Relaxed structures: Sr3PbTe4

One point defect at a time was put into Sr3PbTe4: Pb vacancy; Te interstitial; H interstitial. The perfect cell has 32 atoms. Its lattice was held, and the atoms relaxed.

Sr3PbTe4 (Pmmm), relaxed in PBEsol:
{"group": "Pmmm", "cell": {"a": 4.645, "b": 6.576, "c": 9.307}, "sites": [["Pb", "1c", 0, 0, 0.5], ["Sr", "1a", 0, 0, 0], ["Sr", "2t", 0.5, 0.5, 0.2514], ["Te", "1e", 0, 0.5, 0], ["Te", "1g", 0, 0.5, 0.5], ["Te", "2s", 0.5, 0, 0.2539]]}

A neutral Pb vacancy in Sr3PbTe4 (Pmmm), 32-atom cell, spin-polarized, relaxed in r2SCAN:
{"group": "Fmmm", "cell": {"a": 13.343, "b": 18.861, "c": 18.882}, "sites": [["Pb", "4a", 0, 0, 0], ["Pb", "8h", 0, 0.2444, 0.5], ["Sr", "8c", 0, 0.25, 0.25], ["Sr", "8i", 0, 0, 0.2531], ["Sr", "32p", 0.2486, 0.1255, 0.3752], ["Te", "8d", 0.25, 0, 0.25], ["Te", "8e", 0.25, 0.25, 0], ["Te", "8f", 0.25, 0.25, 0.25], ["Te", "8g", 0.2318, 0, 0], ["Te", "16m", 0, 0.1231, 0.1233], ["Te", "16m", 0, 0.1278, 0.376]]}

A neutral Pb vacancy in Sr3PbTe4 (Pmmm), 32-atom cell, spin-polarized, relaxed in PBEsol:
{"group": "Fmmm", "cell": {"a": 13.152, "b": 18.58, "c": 18.613}, "sites": [["Pb", "4a", 0, 0, 0], ["Pb", "8h", 0, 0.2462, 0.5], ["Sr", "8c", 0, 0.25, 0.25], ["Sr", "8i", 0, 0, 0.2529], ["Sr", "32p", 0.2482, 0.1252, 0.3755], ["Te", "8d", 0.25, 0, 0.25], ["Te", "8e", 0.25, 0.25, 0], ["Te", "8f", 0.25, 0.25, 0.25], ["Te", "8g", 0.2342, 0, 0], ["Te", "16m", 0, 0.1231, 0.1229], ["Te", "16m", 0, 0.1274, 0.3761]]}

A neutral Te interstitial in Sr3PbTe4 (Pmmm), 32-atom cell, relaxed in r2SCAN:
33
Lattice="-9.4307 6.6714 0 9.4307 6.6714 0 0 -6.6714 -9.4412" pbc="T T T"
Te 0.002 -3.374 -9.433
Sr -4.715 -0.078 -9.419
Te -0.002 3.298 -9.433
Te 1.848 -0.024 -7.052
Sr 2.378 3.254 -7.088
Sr 7.052 3.254 -7.088
Sr -6.994 3.369 -7.084
Sr -2.437 3.369 -7.084
Te -1.848 6.647 -7.052
Te 4.715 -0.338 -6.967
Te -2.41 -0.037 -7.039
Te 2.41 6.635 -7.039
Pb -4.715 0.07 -4.773
Te -0.007 3.304 -4.755
Te 0.007 9.976 -4.755
Pb -0.131 -0.2 -4.708
Te 4.715 3.354 -4.673
Pb 0.131 6.471 -4.708
Te -4.715 3.157 -4.639
Pb -4.715 6.998 -4.077
Te -2.262 -0.053 -2.422
Sr -2.318 3.277 -2.383
Sr 2.288 3.292 -2.378
Te 2.262 6.618 -2.422
Sr 2.318 9.948 -2.383
Sr -2.288 9.964 -2.378
Te 2.238 -0.066 -2.333
Te -2.238 6.605 -2.333
Sr 4.715 6.638 -0.517
Te -4.715 9.892 -0.134
Te 4.715 9.946 -0.052
Sr -9.351 6.634 -0.047
Sr -0.08 6.634 -0.047

A neutral Te interstitial in Sr3PbTe4 (Pmmm), 32-atom cell, relaxed in PBEsol:
33
Lattice="-9.2898 6.5758 0 9.2898 6.5758 0 0 -6.5758 -9.3067" pbc="T T T"
Te 0.005 -3.33 -9.298
Sr -4.645 -0.074 -9.291
Te -0.005 3.246 -9.298
Te 1.812 -0.027 -6.956
Sr 2.343 3.21 -6.99
Sr 6.947 3.21 -6.99
Sr -6.887 3.313 -6.986
Sr -2.403 3.313 -6.986
Te -1.812 6.548 -6.956
Te -2.372 -0.034 -6.942
Te 2.372 6.541 -6.942
Te 4.645 -0.39 -6.846
Pb -4.645 0.076 -4.679
Te -0.011 3.214 -4.695
Te 0.011 9.79 -4.695
Pb -0.134 -0.165 -4.633
Te -4.645 3.152 -4.564
Te 4.645 3.359 -4.618
Pb 0.134 6.411 -4.633
Pb -4.645 6.929 -4.005
Te -2.236 -0.056 -2.389
Sr 2.252 3.24 -2.351
Te 2.236 6.519 -2.389
Sr -2.252 9.815 -2.351
Te 2.187 -0.075 -2.31
Sr -2.282 3.225 -2.348
Te -2.187 6.501 -2.31
Sr 2.282 9.801 -2.348
Sr 4.645 6.553 -0.487
Te -4.645 9.755 -0.141
Sr -9.211 6.534 -0.048
Sr -0.079 6.534 -0.048
Te 4.645 9.806 -0.048

A neutral H interstitial in Sr3PbTe4 (Pmmm), 32-atom cell, spin-polarized, relaxed in r2SCAN:
33
Lattice="-9.4307 6.6714 0 9.4307 6.6714 0 0 -6.6714 -9.4412" pbc="T T T"
Sr 0.014 -6.636 -9.411
Te 0.024 -3.301 -9.415
Sr -4.715 -0.077 -9.418
Sr -0.014 0.036 -9.411
Te 4.715 3.294 -9.405
Te -0.024 3.371 -9.415
Sr 4.715 -0.058 -9.34
H 4.715 -2.108 -7.735
Sr -6.987 3.407 -7.061
Sr -2.443 3.407 -7.061
Sr -2.344 -3.296 -7.047
Te -7.056 0.043 -7.018
Te -2.375 0.043 -7.018
Te 2.311 0.058 -6.999
Sr 2.344 3.376 -7.047
Te -2.311 6.729 -6.999
Te 0.045 -3.264 -4.733
Pb -0.018 -0.051 -4.699
Pb -4.715 0.046 -4.665
Pb 4.715 0.046 -4.696
Te 4.715 3.324 -4.706
Te -0.045 3.408 -4.733
Pb 0.018 6.621 -4.699
Te -4.715 3.312 -4.648
Te 2.36 0.01 -2.376
Sr 2.3 3.349 -2.418
Sr 7.131 3.349 -2.418
Te -2.36 6.682 -2.376
Sr -2.352 3.338 -2.335
Te 2.369 6.674 -2.34
Te 7.062 6.674 -2.34
Sr 2.352 10.009 -2.335
Te -4.715 9.903 -0.138

A neutral H interstitial in Sr3PbTe4 (Pmmm), 32-atom cell, spin-polarized, relaxed in PBEsol:
33
Lattice="-9.2898 6.5758 0 9.2898 6.5758 0 0 -6.5758 -9.3067" pbc="T T T"
Sr 0.012 -6.547 -9.276
Te 0.023 -3.259 -9.279
Sr -4.645 -0.069 -9.285
Sr -0.012 0.029 -9.276
Te 4.645 3.247 -9.273
Te -0.023 3.317 -9.279
Sr 4.645 -0.059 -9.21
H 4.645 -2.039 -7.584
Sr -6.877 3.355 -6.97
Sr -2.413 3.355 -6.97
Sr -2.309 -3.251 -6.948
Te -6.95 0.041 -6.917
Te -2.34 0.041 -6.917
Te 2.284 0.049 -6.898
Sr 2.309 3.324 -6.948
Te -2.284 6.625 -6.898
Te 0.049 -3.258 -4.67
Te -0.049 3.318 -4.67
Pb -0.023 0.01 -4.623
Te -4.645 3.28 -4.587
Te 4.645 3.293 -4.637
Pb -4.645 6.578 -4.641
Pb 0.023 6.586 -4.623
Pb 4.645 6.584 -4.607
Sr 2.263 3.301 -2.383
Sr 7.027 3.301 -2.383
Te 2.324 0.012 -2.343
Sr -2.315 3.291 -2.302
Te -2.324 6.588 -2.343
Te 2.332 6.579 -2.31
Te 6.957 6.579 -2.31
Sr 2.315 9.867 -2.302
Te 4.645 3.194 -0.135
